Relaxed structures from a DFT study of the aqueous cleavage of the Si-O bond of Si(OH)2(O⁻)-OSiH3 (a cluster model of SiO2 in an alkali) by HF; 3 further explicit waters

They can include metastable forms and fragments. Learned potentials proposed many of the starting structures.

The reactants' complex (1 F, 12 H, 7 O and 2 Si atoms, charge -1, singlet), relaxed in B3LYP-D4 in a continuum of water:
22
pbc="F F F"
O 0.427 1.656 0.289
Si -0.311 0.797 -0.883
O -1.481 -0.19 -0.296
O 0.778 -0.047 -1.774
O -1.043 1.856 -1.875
Si -2.436 2.223 -2.671
F 2.065 0.331 1.727
O 0.306 -0.764 3.289
O 2.127 -1.596 0.022
O -0.42 -2.261 1.089
H -1.169 -0.982 0.221
H 1.355 -0.663 -1.258
H -3.53 2.464 -1.701
H -2.194 3.45 -3.464
H -2.818 1.111 -3.575
H -0.236 -1.818 1.954
H 0.764 -1.242 3.997
H 2.998 -1.997 -0.109
H 2.236 -0.887 0.721
H 1.087 1.171 0.877
H 0.463 -2.285 0.665
H 1.028 -0.326 2.755

The products' complex (1 F, 12 H, 7 O and 2 Si atoms, charge -1, singlet), relaxed in B3LYP-D4 in a continuum of water:
22
pbc="F F F"
O -1.458 1.103 0.193
Si -0.362 2.242 0.516
O 0.176 3.058 -0.783
O 0.881 1.698 1.41
O -0.707 -1.323 0.193
Si -1.682 -2.593 -0.037
F -1.131 3.392 1.356
O 0.671 -0.784 2.356
O 1.446 -0.907 -1.269
O 1.327 1.455 -2.584
H 0.634 2.514 -1.484
H 0.811 0.799 1.842
H -1.738 -3.488 1.159
H -3.089 -2.18 -0.327
H -1.241 -3.444 -1.184
H 2.24 1.703 -2.795
H 0.102 -0.865 3.136
H 0.623 -1.086 -0.718
H 2.173 -0.887 -0.63
H -1.184 0.109 0.183
H 1.397 0.581 -2.113
H 0.11 -1.096 1.58

An intermediate (1 F, 12 H, 7 O and 2 Si atoms, charge -1, singlet), relaxed in B3LYP-D4 in a continuum of water:
22
pbc="F F F"
O -0.72 -1.686 0.215
Si -1.331 -0.255 -0.441
O -1.436 1.121 0.535
O -1.902 -0.231 -2.022
O 0.256 0.216 -0.978
Si 0.973 0.076 -2.443
F -2.94 -0.723 0.113
O 1.796 -1.932 1.365
O 0.216 1.944 2.577
O 2.174 0.835 0.923
H -2.296 1.18 0.977
H -2.829 -0.495 -2.103
H 0.461 1.069 -3.424
H 0.817 -1.283 -3.023
H 2.424 0.333 -2.25
H -1.398 -2.22 0.652
H 1.643 1.262 1.631
H 0.901 -1.905 0.955
H -0.394 1.636 1.862
H 0.004 1.388 3.342
H 2.08 -0.994 1.314
H 1.499 0.664 0.224
